Relaxed point defects in Ca3Nb4O12F2 (C2/c)

Each is one defect in a periodic cell, named by the atoms that it adds and removes. Nearby atoms may have rearranged, and its site needn't be the most stable one. Unless it was free, the lattice is the bulk crystal's, which may come from another functional.

F in place of one Ca atom (Ca23F17Nb32O96, charge +1, atomic moments summing to 1.7 μB), loosely relaxed in r2SCAN:
168
Lattice="0 -11.436 0 0.0079 -5.718 -10.4821 17.7481 2.859 0.0796" pbc="T T T"
F 8.943 -14.318 -10.424
O 1.526 -13.897 -10.443
O 6.068 -11.066 -10.397
F 8.945 -8.603 -10.414
O 1.469 -8.264 -10.37
O 6.068 -5.324 -10.416
O 16.405 -9.019 -9.956
O 16.306 -3.376 -9.977
O 11.5 -11.959 -9.926
O 11.504 -6.246 -9.93
O 3.642 -15.099 -9.795
O 3.903 -12.227 -9.805
O 3.686 -9.391 -9.818
O 3.954 -6.535 -9.798
Nb 12.683 -13.215 -9.395
Nb 15.295 -10.33 -9.404
Nb 12.695 -7.502 -9.406
Nb 15.228 -4.652 -9.396
Ca 7.583 -12.96 -9.151
Ca 10.184 -10.094 -9.121
Ca 17.753 -7.254 -9.106
Ca 7.59 -7.248 -9.135
Ca 10.18 -4.38 -9.123
Nb 2.477 -13.19 -8.932
Nb 5.075 -10.371 -8.869
Nb 2.528 -7.538 -8.892
Nb 5.079 -4.666 -8.884
O 14.111 -12.206 -8.465
O 13.821 -9.356 -8.496
O 14.08 -6.513 -8.451
O 13.836 -3.633 -8.453
F 17.378 -13.041 -8.356
O 6.24 -14.834 -8.337
O 1.339 -11.92 -8.346
O 6.264 -9.128 -8.32
O 1.457 -6.249 -8.316
O 11.676 -8.178 -7.87
O 16.272 -5.318 -7.877
O 11.701 -2.452 -7.857
O 6.016 -11.89 -7.788
F 8.8 -11.46 -7.845
O 16.148 -10.869 -7.761
F 8.944 -8.57 -7.792
O 6.049 -6.129 -7.779
F 8.803 -5.741 -7.846
F 8.936 -2.851 -7.8
O 1.477 -14.571 -7.65
O 1.467 -8.969 -7.736
O 11.496 -10.906 -7.306
O 16.458 -8.041 -7.315
O 11.485 -5.197 -7.315
O 16.576 -2.203 -7.349
O 3.58 -13.559 -7.18
O 3.882 -10.684 -7.178
O 3.689 -7.846 -7.172
O 3.895 -4.939 -7.167
Nb 12.657 -9.62 -6.797
Nb 15.279 -6.795 -6.767
Nb 12.685 -3.962 -6.782
Nb 15.133 -12.3 -6.716
Ca 0.059 -7.043 -6.605
Ca 10.184 -12.788 -6.495
Ca 0.032 -12.721 -6.544
Ca 7.589 -9.934 -6.518
Ca 10.182 -7.063 -6.491
Ca 7.571 -4.217 -6.531
Nb 5.03 -12.536 -6.246
Nb 2.483 -9.684 -6.246
Nb 5.069 -6.835 -6.249
Nb 2.552 -3.971 -6.173
O 14.098 -10.688 -5.863
O 13.909 -2.062 -5.868
O 13.876 -7.812 -5.842
O 14.081 -4.95 -5.835
O 6.265 -8.07 -5.702
O 1.346 -5.226 -5.699
O 6.195 -2.365 -5.707
O 1.359 -10.962 -5.639
O 16.288 -6.089 -5.261
O 11.716 -3.233 -5.252
F 8.81 -11.429 -5.222
O 6.032 -11.07 -5.182
O 11.707 -8.967 -5.246
F 8.948 -8.605 -5.179
F 8.809 -5.704 -5.229
O 6.044 -5.331 -5.16
F 8.926 -2.883 -5.187
O 16.287 -0.366 -5.241
O 1.471 -13.915 -5.077
O 1.47 -8.217 -5.128
O 16.403 -3.345 -4.809
O 11.519 -11.952 -4.703
O 16.43 -9.075 -4.697
O 11.512 -6.235 -4.703
O 3.672 -9.352 -4.559
O 3.878 -6.503 -4.567
O 3.863 -12.232 -4.543
O 3.657 -3.64 -4.52
Nb 15.282 -4.619 -4.16
Nb 15.286 -10.339 -4.108
Nb 12.713 -7.469 -4.147
Nb 12.681 -1.778 -4.131
Ca 10.194 -10.094 -3.882
Ca 7.601 -7.241 -3.912
Ca 10.185 -4.376 -3.892
Ca 17.736 -1.574 -3.855
Ca 7.574 -1.523 -3.911
Ca 17.726 -7.267 -3.834
Nb 5.074 -10.354 -3.64
Nb 2.491 -7.505 -3.637
Nb 5.092 -4.651 -3.612
Nb 2.461 -1.754 -3.58
O 13.856 -9.359 -3.235
O 14.098 -6.479 -3.214
O 13.856 -3.635 -3.241
O 14.109 -0.77 -3.24
O 6.269 -9.114 -3.105
O 1.329 -6.246 -3.079
O 6.266 -3.393 -3.078
O 1.359 -11.895 -2.903
O 16.302 -5.337 -2.676
O 6.036 -11.849 -2.555
F 8.802 -11.461 -2.611
F 8.951 -8.566 -2.56
O 11.711 -8.174 -2.63
F 8.811 -5.74 -2.611
F 8.945 -2.849 -2.561
O 11.693 -2.442 -2.625
O 16.292 0.389 -2.626
O 1.486 -8.993 -2.503
O 6.065 -6.139 -2.55
O 1.473 -3.263 -2.52
O 16.419 -8.061 -2.072
O 11.481 -5.193 -2.088
O 16.402 -2.368 -2.115
O 11.486 0.529 -2.071
O 3.909 -10.619 -1.932
O 3.661 -7.828 -1.927
O 3.907 -4.963 -1.936
O 3.666 -2.098 -1.935
Nb 12.678 -9.66 -1.533
Nb 15.281 -6.786 -1.488
Nb 12.68 -3.958 -1.537
Nb 15.258 -1.096 -1.53
Ca 7.593 -9.932 -1.292
Ca 10.19 -7.066 -1.263
Ca 7.6 -4.219 -1.278
Ca 17.712 -4.179 -1.214
Ca 10.175 -1.35 -1.25
Ca 17.675 1.541 -1.13
Nb 2.511 -9.647 -1.013
Nb 5.078 -6.814 -1.019
Nb 2.475 -3.975 -1.017
Nb 5.085 -1.117 -1.008
O 13.855 -7.791 -0.599
O 14.044 -4.941 -0.6
O 13.851 -2.084 -0.615
O 14.062 0.745 -0.627
O 1.454 -11.126 -0.459
O 6.243 -8.078 -0.472
O 1.342 -5.261 -0.463
O 6.272 -2.36 -0.468
O 16.271 -5.988 -0.051
O 11.691 -8.968 -0.001
F 8.815 -5.714 0.016
O 11.682 -3.252 -0.019
O 16.281 -0.379 -0.04
F 8.804 0.007 0.018

F in place of one Ca atom (Ca23F17Nb32O96, charge -1), loosely relaxed in r2SCAN:
168
Lattice="0 -11.436 0 0.0079 -5.718 -10.4821 17.7481 2.859 0.0796" pbc="T T T"
O 11.735 -14.732 -10.417
O 1.456 -13.898 -10.401
F 8.796 -11.43 -10.432
F 8.969 -8.605 -10.407
O 1.416 -8.184 -10.403
O 16.431 -9.08 -9.968
O 11.506 -11.99 -9.924
O 3.838 -6.514 -9.866
O 11.521 -6.258 -9.933
O 16.432 -3.364 -9.942
O 3.627 -15.069 -9.813
O 3.882 -12.218 -9.827
O 3.608 -9.33 -9.812
Nb 12.705 -13.223 -9.363
Nb 15.285 -10.353 -9.396
Nb 12.713 -7.493 -9.382
Nb 15.286 -4.647 -9.388
Ca 7.615 -13.026 -9.056
Ca 17.744 -12.984 -9.108
Ca 10.2 -10.116 -9.112
Ca 17.723 -7.283 -9.081
Ca 7.611 -7.246 -9.133
Ca 10.105 -4.405 -9.034
Nb 2.481 -13.206 -8.897
Nb 5.045 -10.334 -8.916
Nb 2.469 -7.481 -8.913
Nb 5.079 -4.6 -8.864
O 14.127 -12.208 -8.47
O 13.894 -9.368 -8.455
O 14.12 -6.493 -8.457
O 13.904 -3.649 -8.457
O 6.175 -14.735 -8.399
O 6.228 -9.086 -8.371
O 1.331 -11.938 -8.32
O 1.339 -6.2 -8.333
F 9.091 -14.197 -7.865
O 16.313 -11.053 -7.898
O 5.964 -6.197 -7.885
F 8.965 -5.972 -7.929
O 16.316 -5.357 -7.896
O 1.45 -14.68 -7.783
O 6.012 -11.8 -7.845
F 8.803 -11.441 -7.834
O 1.431 -8.94 -7.773
F 8.965 -8.653 -7.805
O 11.745 -8.183 -7.847
O 11.798 -2.424 -7.782
O 11.526 -10.909 -7.309
O 16.421 -8.089 -7.321
O 11.55 -5.197 -7.298
O 16.438 -2.353 -7.327
O 3.627 -13.536 -7.201
O 3.835 -10.626 -7.226
O 3.626 -7.838 -7.225
O 3.903 -4.944 -7.16
Nb 15.287 -12.513 -6.77
Nb 12.713 -9.667 -6.76
Nb 15.284 -6.804 -6.754
Nb 12.73 -3.954 -6.75
Ca 7.566 -9.935 -6.559
Ca 10.16 -12.782 -6.499
Ca 17.744 -9.88 -6.465
Ca 10.191 -7.112 -6.481
Ca 17.749 -4.153 -6.489
Nb 5.033 -6.852 -6.363
Nb 5.007 -12.452 -6.293
Nb 2.448 -9.646 -6.274
Nb 2.482 -3.926 -6.294
F 6.945 -4.476 -5.894
O 14.118 -10.669 -5.839
O 6.245 -8.044 -5.759
O 13.895 -7.803 -5.827
O 14.156 -4.954 -5.844
O 13.915 -2.071 -5.822
O 1.297 -10.908 -5.693
O 1.346 -5.204 -5.712
O 6.208 -2.127 -5.636
O 16.326 -6.095 -5.269
O 16.32 -0.357 -5.279
F 8.767 -11.404 -5.222
O 5.942 -10.895 -5.248
O 11.733 -8.991 -5.217
F 8.929 -8.677 -5.186
O 1.488 -8.137 -5.169
O 11.801 -3.315 -5.175
O 1.477 -13.914 -5.145
F 8.93 -5.934 -5.11
O 6.115 -5.377 -5.148
F 9.146 -2.716 -5.073
O 11.521 -11.973 -4.69
O 16.421 -9.07 -4.691
O 11.574 -6.245 -4.688
O 16.448 -3.361 -4.7
O 3.823 -12.154 -4.588
O 3.633 -9.294 -4.583
O 3.995 -6.439 -4.577
O 3.686 -3.61 -4.596
Nb 15.276 -10.352 -4.138
Nb 12.717 -7.509 -4.125
Nb 15.293 -4.633 -4.141
Nb 12.707 -1.78 -4.138
Ca 0.006 -4.405 -3.953
Ca 10.111 -4.416 -3.964
Ca 10.177 -10.125 -3.892
Ca 7.592 -7.262 -3.925
Ca 7.62 -1.582 -3.922
Ca 17.736 -7.253 -3.828
Nb 5.049 -10.313 -3.664
Nb 2.527 -7.474 -3.666
Nb 2.475 -1.736 -3.646
Nb 4.951 -4.59 -3.526
O 13.876 -9.373 -3.199
O 14.122 -6.487 -3.218
O 13.901 -3.65 -3.202
O 14.124 -0.775 -3.224
O 1.309 -11.923 -3.079
O 6.247 -9.089 -3.086
O 1.398 -6.186 -3.097
O 6.235 -3.411 -3.093
O 16.319 -5.358 -2.651
O 6.01 -11.837 -2.621
F 8.969 -8.575 -2.574
O 11.735 -8.162 -2.573
O 5.989 -6.133 -2.605
F 8.766 -5.742 -2.553
O 11.76 -2.423 -2.572
F 8.806 -0.037 -2.609
O 16.306 0.371 -2.65
O 1.482 -8.908 -2.55
O 1.448 -3.227 -2.538
F 8.958 -2.874 -2.513
O 16.407 -8.081 -2.081
O 11.481 -5.179 -2.081
O 16.438 -2.362 -2.1
O 11.497 0.532 -2.062
O 3.856 -10.646 -1.967
O 3.675 -7.799 -1.963
O 3.653 -2.089 -1.975
O 3.861 -4.908 -1.911
Nb 12.686 -9.667 -1.493
Nb 15.26 -6.804 -1.518
Nb 12.687 -3.956 -1.529
Nb 15.278 -1.098 -1.532
Ca 7.58 -9.917 -1.3
Ca 0.015 -7.021 -1.343
Ca 7.599 -4.199 -1.265
Ca 10.158 -7.061 -1.246
Ca 10.182 -1.341 -1.248
Ca 17.715 1.573 -1.245
Nb 5.064 -1.054 -1.052
Nb 2.478 -9.646 -1.026
Nb 5.077 -6.809 -1.023
Nb 2.41 -3.901 -1.003
O 13.874 -7.806 -0.587
O 14.098 -4.962 -0.605
O 13.893 -2.086 -0.588
O 14.107 0.759 -0.601
O 1.305 -10.909 -0.49
O 6.296 -8.016 -0.484
O 1.299 -5.206 -0.46
O 6.261 -2.294 -0.514
F 8.943 -8.619 0.032
O 16.297 -6.095 -0.033
O 5.982 -5.254 -0.001
O 11.734 -3.278 0.023
O 16.302 -0.381 -0.037
F 8.78 0.015 -0.014
O 5.992 0.442 0.025

F in place of one Ca atom (Ca23F17Nb32O96, charge -3), loosely relaxed in r2SCAN:
168
Lattice="0 -11.436 0 0.0079 -5.718 -10.4821 17.7481 2.859 0.0796" pbc="T T T"
F 8.938 -14.31 -10.411
O 6.086 -11.049 -10.38
F 8.929 -8.597 -10.41
O 1.449 -8.224 -10.376
O 6.1 -5.323 -10.378
O 16.201 -3.392 -10.074
O 11.483 -11.961 -9.931
O 16.411 -9.052 -9.909
O 11.507 -6.237 -9.916
O 3.681 -15.088 -9.759
O 3.951 -12.229 -9.759
O 3.678 -9.384 -9.813
O 3.998 -6.516 -9.77
Nb 12.679 -13.219 -9.406
Nb 15.315 -10.392 -9.379
Nb 12.691 -7.512 -9.395
Nb 15.213 -4.656 -9.362
F 0.007 -15.843 -9.18
Ca 0.006 -10.119 -9.172
Ca 7.558 -7.225 -9.152
Ca 7.562 -12.942 -9.15
Ca 10.201 -10.082 -9.117
Ca 10.203 -4.366 -9.11
Nb 2.447 -13.25 -8.883
Nb 5.067 -10.373 -8.868
Nb 2.547 -7.515 -8.902
Nb 5.082 -4.643 -8.858
O 14.083 -12.228 -8.507
O 13.81 -9.369 -8.506
O 14.083 -6.524 -8.452
O 13.764 -3.655 -8.493
O 1.352 -11.91 -8.354
O 6.277 -14.82 -8.331
O 6.25 -9.097 -8.348
O 1.558 -6.25 -8.193
F 8.83 -11.451 -7.857
O 11.674 -8.186 -7.883
F 8.822 -5.738 -7.851
O 16.311 -5.363 -7.886
O 11.664 -2.463 -7.884
O 16.149 -10.931 -7.76
O 1.507 -8.995 -7.791
F 8.932 -8.56 -7.79
F 8.934 -2.841 -7.786
O 1.512 -14.546 -7.677
O 6.101 -11.804 -7.74
O 6.082 -6.108 -7.742
O 11.511 -10.919 -7.311
O 16.454 -8.072 -7.305
O 11.487 -5.186 -7.285
O 3.748 -13.518 -7.189
O 3.913 -10.669 -7.159
O 3.717 -7.853 -7.176
O 16.164 -2.556 -7.223
O 3.936 -4.938 -7.14
Nb 15.276 -12.541 -6.817
Nb 12.72 -9.67 -6.794
Nb 15.298 -6.801 -6.77
Nb 12.682 -3.927 -6.759
Ca 0.026 -6.884 -6.664
Ca 0.047 -12.78 -6.596
Ca 10.193 -12.778 -6.492
Ca 7.547 -9.929 -6.533
Ca 10.199 -7.075 -6.487
Ca 7.557 -4.212 -6.519
Nb 2.483 -9.664 -6.274
Nb 2.484 -3.936 -6.273
Nb 5.073 -12.524 -6.236
Nb 5.049 -6.81 -6.237
O 13.867 -7.795 -5.864
O 14.099 -4.924 -5.863
O 13.781 -2.035 -5.865
O 14.051 -10.655 -5.794
O 1.342 -10.944 -5.703
O 6.254 -8.055 -5.703
O 1.33 -5.185 -5.656
O 6.274 -2.339 -5.699
O 11.691 -8.94 -5.284
O 11.664 -3.226 -5.253
F 8.819 -11.405 -5.234
F 8.927 -8.584 -5.17
O 1.463 -8.188 -5.181
O 16.26 -6.129 -5.236
F 8.826 -5.695 -5.229
F 8.932 -2.872 -5.168
O 16.252 -0.438 -5.23
O 1.474 -13.912 -5.124
O 6.073 -11.04 -5.123
O 6.068 -5.34 -5.116
O 11.48 -11.929 -4.684
O 16.449 -9.123 -4.726
O 11.518 -6.223 -4.692
O 16.457 -3.388 -4.684
O 3.665 -9.347 -4.568
O 3.878 -6.504 -4.551
O 3.666 -3.629 -4.551
O 3.902 -12.212 -4.538
Nb 12.702 -7.491 -4.168
Nb 15.274 -4.633 -4.152
Nb 12.689 -1.738 -4.163
Nb 15.3 -10.384 -4.142
Ca 0.004 -10.148 -3.947
Ca 10.201 -10.063 -3.883
Ca 7.547 -7.207 -3.903
Ca 10.192 -4.356 -3.873
Ca 7.566 -1.494 -3.906
Ca 17.748 -1.573 -3.836
Nb 5.063 -10.316 -3.618
Nb 2.454 -7.524 -3.638
Nb 5.049 -4.633 -3.614
Nb 2.479 -1.775 -3.63
O 13.875 -9.363 -3.232
O 14.088 -6.487 -3.234
O 13.849 -3.634 -3.244
O 14.09 -0.769 -3.215
O 1.298 -11.964 -3.099
O 6.272 -9.071 -3.098
O 1.306 -6.264 -3.054
O 6.233 -3.365 -3.09
O 11.688 -8.194 -2.663
O 16.279 -5.332 -2.657
O 11.68 -2.459 -2.657
F 8.831 -11.443 -2.612
O 1.5 -9.017 -2.551
F 8.939 -8.546 -2.552
F 8.811 -5.729 -2.614
O 16.289 0.391 -2.597
O 6.09 -11.805 -2.529
O 6.059 -6.085 -2.5
O 1.492 -3.272 -2.547
F 8.928 -2.837 -2.548
O 16.424 -8.043 -2.124
O 11.48 -5.196 -2.081
O 16.41 -2.367 -2.077
O 11.5 0.524 -2.082
O 3.7 -7.797 -1.986
O 3.975 -10.612 -1.916
O 3.886 -4.936 -1.917
O 3.654 -2.065 -1.918
Nb 12.704 -9.668 -1.546
Nb 15.268 -6.794 -1.511
Nb 12.682 -3.945 -1.546
Nb 15.27 -1.087 -1.508
Ca 7.565 -9.922 -1.292
Ca 10.198 -7.068 -1.263
Ca 7.549 -4.214 -1.292
Ca 17.708 -4.204 -1.185
Ca 10.204 -1.354 -1.248
Ca 17.729 1.694 -1.116
Nb 2.477 -9.683 -0.964
Nb 5.034 -6.814 -0.988
Nb 2.454 -3.943 -1.012
Nb 5.072 -1.069 -1.023
O 1.598 -11.14 -0.557
O 13.818 -7.795 -0.641
O 14.003 -4.939 -0.59
O 13.84 -2.092 -0.621
O 14.033 0.723 -0.603
O 6.246 -8.061 -0.473
O 1.298 -5.214 -0.475
O 6.265 -2.328 -0.496
O 16.239 -5.966 -0.107
O 11.671 -8.964 -0.04
O 1.605 -8.075 -0.019
F 8.818 -5.7 0.004
O 11.651 -3.223 -0.043
O 16.243 -0.418 0.009
F 8.827 0.02 0.009

F in place of one Ca atom (Ca23F17Nb32O96, charge -2, atomic moments summing to 0.9 μB), loosely relaxed in r2SCAN:
168
Lattice="0 -11.436 0 0.0079 -5.718 -10.4821 17.7481 2.859 0.0796" pbc="T T T"
O 11.73 -14.736 -10.419
O 1.426 -13.925 -10.37
F 8.803 -11.425 -10.438
O 6.003 -11.002 -10.446
F 8.968 -8.599 -10.403
O 1.44 -8.213 -10.363
O 16.432 -9.079 -9.966
O 11.517 -6.258 -9.952
O 11.502 -11.994 -9.937
O 3.841 -6.508 -9.861
O 16.432 -3.363 -9.95
O 3.606 -15.068 -9.802
O 3.876 -12.222 -9.809
O 3.636 -9.339 -9.804
Nb 12.704 -13.222 -9.37
Nb 15.286 -10.354 -9.4
Nb 12.711 -7.488 -9.397
Nb 15.287 -4.643 -9.394
Ca 0.017 -15.842 -9.18
Ca 0.018 -10.125 -9.182
Ca 7.595 -13.006 -9.084
Ca 10.193 -10.113 -9.122
Ca 7.603 -7.256 -9.119
Ca 10.09 -4.402 -9.042
Nb 2.472 -13.214 -8.888
Nb 5.051 -10.346 -8.891
Nb 2.491 -7.48 -8.882
Nb 5.073 -4.588 -8.864
O 14.123 -12.206 -8.475
O 13.895 -9.366 -8.461
O 14.117 -6.493 -8.467
O 13.899 -3.646 -8.469
O 6.147 -14.695 -8.433
O 6.243 -9.099 -8.366
O 1.327 -11.931 -8.33
O 1.341 -6.198 -8.332
F 9.021 -6.022 -7.963
F 9.103 -14.161 -7.898
O 16.304 -11.044 -7.89
O 11.751 -8.181 -7.86
O 5.941 -6.199 -7.922
O 16.309 -5.342 -7.891
O 6.026 -11.81 -7.803
F 8.796 -11.431 -7.849
F 8.971 -8.676 -7.796
O 11.805 -2.414 -7.781
O 1.433 -14.662 -7.75
O 1.427 -8.93 -7.75
O 11.527 -10.901 -7.324
O 16.437 -8.074 -7.337
O 11.548 -5.186 -7.311
O 16.437 -2.352 -7.331
O 3.601 -13.515 -7.179
O 3.845 -10.614 -7.209
O 3.619 -7.787 -7.172
O 3.891 -4.903 -7.164
Nb 15.288 -12.512 -6.772
Nb 12.717 -9.663 -6.768
Nb 15.292 -6.801 -6.765
Nb 12.731 -3.953 -6.753
Ca 0.014 -12.734 -6.552
Ca 7.547 -9.942 -6.553
Ca 0.021 -7.014 -6.567
Ca 10.161 -12.751 -6.523
Ca 10.206 -7.147 -6.48
Nb 5 -12.472 -6.269
Nb 2.458 -9.628 -6.257
Nb 5.085 -6.77 -6.317
Nb 2.478 -3.922 -6.259
F 7.398 -4.424 -6.184
O 14.162 -4.951 -5.857
O 14.115 -10.667 -5.844
O 6.25 -8.039 -5.772
O 13.9 -7.814 -5.843
O 13.911 -2.068 -5.829
O 1.315 -10.917 -5.705
O 1.332 -5.207 -5.708
O 6.123 -2.207 -5.58
O 16.312 -6.111 -5.259
O 16.308 -0.37 -5.27
F 8.761 -11.406 -5.236
O 5.951 -10.927 -5.224
O 11.72 -8.979 -5.235
F 8.909 -8.701 -5.186
O 11.812 -3.323 -5.17
O 1.442 -13.915 -5.123
O 1.431 -8.184 -5.128
O 6.019 -5.365 -5.142
F 9.024 -6.027 -5.041
F 9.217 -2.643 -5.037
O 11.528 -11.963 -4.701
O 16.422 -9.075 -4.703
O 11.628 -6.223 -4.71
O 16.445 -3.366 -4.703
O 3.815 -12.155 -4.569
O 3.613 -9.312 -4.552
O 3.863 -6.485 -4.588
O 3.633 -3.604 -4.546
Nb 15.281 -10.355 -4.14
Nb 12.728 -7.51 -4.136
Nb 15.295 -4.639 -4.143
Nb 12.701 -1.78 -4.143
Ca 10.089 -4.409 -3.972
Ca 0.014 -10.123 -3.918
Ca 10.159 -10.122 -3.903
Ca 7.548 -7.235 -3.942
Ca 0.019 -4.403 -3.938
Ca 7.599 -1.6 -3.935
Nb 5.037 -10.322 -3.654
Nb 2.491 -7.472 -3.649
Nb 5.049 -4.608 -3.64
Nb 2.476 -1.757 -3.632
O 13.873 -9.379 -3.208
O 14.132 -6.499 -3.22
O 13.895 -3.655 -3.209
O 14.125 -0.778 -3.232
O 1.312 -11.929 -3.072
O 6.23 -9.083 -3.097
O 1.341 -6.194 -3.082
O 6.246 -3.393 -3.056
O 6.016 -11.831 -2.605
F 8.955 -8.563 -2.589
O 11.734 -8.154 -2.582
O 6.003 -6.121 -2.57
O 16.309 -5.351 -2.639
O 11.762 -2.408 -2.568
F 8.8 -0.04 -2.626
O 16.304 0.378 -2.645
O 1.441 -8.926 -2.506
F 8.749 -5.719 -2.542
O 1.434 -3.216 -2.5
F 8.95 -2.881 -2.506
O 16.418 -8.088 -2.082
O 11.473 -5.172 -2.096
O 16.43 -2.36 -2.096
O 11.485 0.541 -2.071
O 3.852 -10.648 -1.956
O 3.867 -4.92 -1.953
O 3.647 -2.08 -1.951
O 3.64 -7.802 -1.944
Nb 12.676 -9.663 -1.499
Nb 15.273 -6.813 -1.521
Nb 12.684 -3.957 -1.539
Nb 15.276 -1.092 -1.536
Ca 7.559 -9.912 -1.317
Ca 10.142 -7.053 -1.267
Ca 0.022 -7.024 -1.329
Ca 7.568 -4.199 -1.258
Ca 0.008 -1.316 -1.309
Ca 10.16 -1.338 -1.256
Nb 2.464 -9.66 -1.017
Nb 5.053 -6.801 -1.028
Nb 2.468 -3.93 -1.017
Nb 5.064 -1.053 -1.038
O 13.871 -7.808 -0.594
O 14.093 -4.959 -0.609
O 13.89 -2.086 -0.595
O 14.1 0.761 -0.609
O 1.306 -10.935 -0.473
O 6.272 -8.018 -0.506
O 1.334 -5.221 -0.463
O 6.264 -2.286 -0.486
F 8.93 -8.616 0.013
O 16.291 -6.103 -0.023
O 11.736 -3.283 0.019
O 16.299 -0.38 -0.035
F 8.761 0.024 -0.026
O 5.979 0.464 0.013

F in place of one Nb atom (Ca24F17Nb31O96, charge +4, atomic moments summing to 1.7 μB), loosely relaxed in r2SCAN:
168
Lattice="0 -11.436 0 0.0079 -5.718 -10.4821 17.7481 2.859 0.0796" pbc="T T T"
F 8.929 -14.239 -10.397
F 8.936 -8.543 -10.41
O 1.445 -8.185 -10.355
F 8.844 -5.656 -10.421
O 2.19 -14.21 -10.203
O 3.265 -15.016 -10.13
O 3.827 -12.257 -9.861
O 11.513 -11.929 -9.875
O 16.396 -9.037 -9.891
O 11.504 -6.187 -9.867
O 16.407 -3.299 -9.912
O 3.633 -9.348 -9.822
O 3.805 -6.487 -9.751
Nb 15.257 -4.579 -9.353
Nb 12.694 -13.189 -9.347
Ca 7.621 -12.762 -9.262
Nb 15.259 -10.33 -9.336
Nb 12.691 -7.444 -9.342
Ca 7.659 -7.222 -9.178
Ca 10.241 -10.024 -9.095
Ca 17.633 -7.223 -9.089
Ca 10.187 -4.308 -9.062
Ca 17.682 -12.985 -8.969
Nb 5.054 -10.373 -8.952
Nb 2.389 -7.49 -8.822
Nb 2.666 -12.929 -8.468
O 14.092 -12.17 -8.427
O 13.882 -9.321 -8.416
O 14.089 -6.436 -8.427
O 13.846 -3.599 -8.426
O 1.218 -11.908 -8.293
O 6.22 -9.175 -8.28
O 1.29 -6.21 -8.221
O 5.606 -4.613 -8.224
O 5.941 -5.783 -8.01
O 5.948 -11.953 -7.889
F 8.761 -11.342 -7.86
O 16.322 -11.093 -7.889
O 16.3 -5.328 -7.894
O 1.607 -14.551 -7.774
F 8.667 -14.217 -7.825
F 8.96 -8.466 -7.804
O 11.707 -8.16 -7.828
F 8.659 -5.669 -7.786
O 11.65 -2.468 -7.842
O 1.41 -8.969 -7.746
O 3.647 -10.888 -7.39
O 11.496 -10.88 -7.289
O 16.401 -8.048 -7.281
O 11.445 -5.161 -7.264
O 16.364 -2.364 -7.277
O 3.658 -7.861 -7.182
O 3.757 -13.553 -6.938
O 3.787 -5.081 -6.852
Nb 15.233 -12.502 -6.723
Nb 12.694 -9.642 -6.733
Nb 15.243 -6.766 -6.749
Nb 12.674 -3.936 -6.735
Ca 10.179 -12.689 -6.574
Ca 7.647 -9.783 -6.516
Ca 10.22 -7.028 -6.461
Ca 17.61 -9.874 -6.427
Ca 17.633 -4.12 -6.399
Nb 2.426 -9.716 -6.312
Ca 7.684 -4.179 -6.341
Nb 5.222 -12.461 -6.191
Nb 2.485 -3.91 -6.181
Nb 4.763 -6.733 -6.042
O 14.088 -10.659 -5.809
O 13.879 -7.787 -5.803
O 6.265 -7.747 -5.843
O 14.081 -4.937 -5.822
O 13.841 -2.048 -5.81
O 6.486 -2.215 -5.692
O 1.307 -10.938 -5.636
O 1.232 -5.08 -5.628
O 5.838 -10.712 -5.435
O 16.29 -6.012 -5.285
O 16.305 -0.317 -5.27
F 8.763 -11.379 -5.235
O 11.72 -8.958 -5.211
F 8.962 -8.552 -5.151
F 8.814 -5.694 -5.154
O 5.894 -5.179 -5.216
O 11.777 -3.286 -5.16
F 9.185 -2.956 -5.242
O 1.483 -13.736 -5.063
O 1.412 -8.186 -5.141
O 11.424 -11.988 -4.676
O 16.398 -9.05 -4.652
O 11.529 -6.244 -4.665
O 3.568 -9.275 -4.62
O 16.366 -3.301 -4.637
O 3.98 -12.173 -4.511
O 3.833 -6.536 -4.385
O 3.617 -3.552 -4.429
Nb 15.238 -10.338 -4.112
Nb 12.726 -7.48 -4.106
Nb 15.226 -4.603 -4.12
Nb 12.665 -1.745 -4.114
Ca 7.627 -7.219 -3.882
Ca 17.59 -7.229 -3.894
Ca 8.026 -1.668 -3.921
Nb 4.993 -10.197 -3.755
Ca 10.228 -10.061 -3.85
Ca 10.307 -4.451 -3.811
Ca 17.648 -1.482 -3.776
Nb 2.305 -7.523 -3.585
Nb 5.064 -4.597 -3.556
Nb 2.559 -1.751 -3.625
O 6.3 -11.84 -3.333
O 13.869 -9.327 -3.179
O 14.117 -6.484 -3.172
O 13.866 -3.614 -3.158
O 14.088 -0.729 -3.206
O 6.298 -9.117 -3.131
O 6.343 -3.433 -3.07
O 1.252 -6.194 -3.018
O 1.74 -11.637 -2.813
O 11.703 -8.178 -2.602
O 5.962 -6.201 -2.58
F 8.797 -5.746 -2.562
O 16.281 -5.338 -2.65
O 11.734 -2.448 -2.57
F 8.9 0 -2.571
O 16.302 0.382 -2.645
O 1.263 -8.936 -2.482
F 8.956 -8.54 -2.528
O 1.477 -3.107 -2.481
F 9.094 -2.95 -2.492
O 6.548 -0.947 -2.166
O 4.212 -10.861 -1.969
O 16.456 -8.055 -2.045
O 3.632 -8.042 -2.028
O 11.559 -5.201 -2.004
O 16.374 -2.324 -2.024
O 11.538 0.524 -2.05
O 3.831 -4.99 -1.911
O 3.772 -2.155 -1.949
Nb 2.376 -10.137 -1.499
Nb 12.686 -9.639 -1.49
Nb 15.297 -6.783 -1.469
Nb 12.721 -3.924 -1.47
Nb 15.22 -1.035 -1.492
Ca 7.662 -9.868 -1.247
Ca 10.245 -7.044 -1.229
Ca 7.621 -4.192 -1.245
Ca 17.578 -4.112 -1.211
Ca 10.268 -1.317 -1.195
Ca 17.671 1.548 -1.183
Nb 4.974 -6.919 -1.074
Nb 2.433 -3.969 -0.99
Nb 4.902 -1.2 -0.75
O 14.135 -4.938 -0.555
O 14.088 0.8 -0.565
O 13.885 -7.761 -0.545
O 13.861 -2.046 -0.545
O 6.144 -8.115 -0.386
O 1.285 -5.232 -0.435
O 1.283 -10.934 -0.336
O 6.12 -2.44 -0.247
O 11.682 -8.928 0.017
O 16.4 -6.015 -0.034
F 8.864 -5.623 0.017
O 6.004 -5.38 0.025
O 11.703 -3.2 0.027
O 16.286 -0.292 -0.033
F 6.202 0.269 -0.027
